Relaxed surfaces of C28Hf32S8Cu (P3m1)

Miller indices refer to the conventional cell with roughly a = 6.6 Å, c = 25.3 Å. A slab's termination, or an adsorbate's site, needn't be the most stable one. Unless it was free, the lattice is the bulk crystal's, which may come from another functional.

A (0001) slab (28 C, 1 Cu, 32 Hf and 8 S atoms), relaxed in r2SCAN with the first 36 atoms held:
69
Lattice="6.6422 0 0 -3.3211 5.7523 0 0 0 38.0409" pbc="T T F"
S 0 1.917 6.265
S 3.321 1.917 6.266
S -1.661 4.794 6.265
S 1.661 4.794 6.265
Hf 1.66 0.958 7.865
Hf 4.982 0.958 7.865
Hf 0 3.835 7.864
Hf 3.321 3.836 7.865
C 0 0 9.166
C 3.321 0.001 9.165
C -1.661 2.876 9.165
C 1.661 2.876 9.165
Hf 0 1.92 10.538
Hf 3.321 1.917 10.529
Hf -1.658 4.792 10.538
Hf 1.658 4.792 10.538
C 1.66 0.958 11.831
C 4.983 0.958 11.831
C 0 3.835 11.827
C 3.321 3.836 11.831
Hf 0 0 13.188
Hf 3.321 0.001 13.189
Hf 1.662 2.876 13.189
Hf 4.981 2.876 13.189
C 0 1.918 14.498
C 3.321 1.917 14.497
C -1.66 4.793 14.498
C 1.66 4.793 14.498
Hf 1.66 0.959 15.839
Hf 4.982 0.959 15.839
Hf 0 3.835 15.839
Hf 3.321 3.835 15.839
C 0 0 17.163
C 3.321 0 17.163
C -1.661 2.876 17.163
C 1.661 2.876 17.163
Hf 0 1.918 18.491
Hf 3.321 1.917 18.49
Hf -1.66 4.794 18.491
Hf 1.66 4.794 18.491
C 1.66 0.958 19.83
C 4.982 0.958 19.83
C 0 3.835 19.829
C 3.321 3.835 19.83
Hf 0 0 21.136
Hf 3.321 0.001 21.138
Hf 1.661 2.876 21.138
Hf 4.981 2.876 21.138
C 0 1.918 22.503
C 3.321 1.917 22.499
C -1.66 4.793 22.503
C 1.66 4.793 22.503
Hf 1.657 0.957 23.78
Hf 4.985 0.957 23.78
Hf 0 3.835 23.778
Hf 3.321 3.838 23.78
C 0 0 25.2
C 3.321 0.005 25.183
C 1.665 2.874 25.183
C 4.978 2.874 25.183
Hf 0 1.932 26.436
Hf 3.321 1.917 26.383
Hf -1.648 4.786 26.436
Hf 1.648 4.786 26.436
S 1.616 0.933 28.108
S 5.026 0.933 28.108
S 0 3.835 28.065
S 3.321 3.887 28.108
Cu 3.321 1.917 29.102

A (0001) slab with F added as an adsorbate (28 C, 1 Cu, 1 F, 32 Hf and 8 S atoms), relaxed in r2SCAN with the first 36 atoms held:
70
Lattice="6.6422 0 0 -3.3211 5.7523 0 0 0 38.0409" pbc="T T F"
S 0 1.917 6.265
S 3.321 1.917 6.266
S -1.661 4.794 6.265
S 1.661 4.794 6.265
Hf 1.66 0.958 7.865
Hf 4.982 0.958 7.865
Hf 0 3.835 7.864
Hf 3.321 3.836 7.865
C 0 0 9.166
C 3.321 0.001 9.165
C -1.661 2.876 9.165
C 1.661 2.876 9.165
Hf 0 1.92 10.538
Hf 3.321 1.917 10.529
Hf -1.658 4.792 10.538
Hf 1.658 4.792 10.538
C 1.66 0.958 11.831
C 4.983 0.958 11.831
C 0 3.835 11.827
C 3.321 3.836 11.831
Hf 0 0 13.188
Hf 3.321 0.001 13.189
Hf 1.662 2.876 13.189
Hf 4.981 2.876 13.189
C 0 1.918 14.498
C 3.321 1.917 14.497
C -1.66 4.793 14.498
C 1.66 4.793 14.498
Hf 1.66 0.959 15.839
Hf 4.982 0.959 15.839
Hf 0 3.835 15.839
Hf 3.321 3.835 15.839
C 0 0 17.163
C 3.321 0 17.163
C -1.661 2.876 17.163
C 1.661 2.876 17.163
Hf 0 1.917 18.489
Hf 3.321 1.917 18.49
Hf -1.661 4.794 18.489
Hf 1.661 4.794 18.489
C 1.66 0.959 19.83
C 4.982 0.959 19.829
C 0 3.835 19.831
C 3.321 3.835 19.83
Hf 0 0 21.14
Hf 3.321 0 21.139
Hf -1.661 2.876 21.139
Hf 1.661 2.876 21.139
C 0 1.918 22.499
C 3.321 1.917 22.501
C -1.66 4.793 22.499
C 1.66 4.793 22.499
Hf 1.659 0.958 23.79
Hf 4.983 0.958 23.79
Hf 0 3.835 23.785
Hf 3.321 3.836 23.79
C 0.001 0 25.187
C 3.321 0.002 25.176
C 1.663 2.875 25.175
C 4.98 2.875 25.176
Hf 0 1.932 26.449
Hf 3.322 1.917 26.431
Hf -1.647 4.786 26.449
Hf 1.648 4.786 26.449
S 1.639 0.946 28.097
S 5.004 0.946 28.094
S 0 3.835 28.065
S 3.321 3.86 28.097
Cu 3.317 1.92 29.314
F 3.384 1.881 31.065
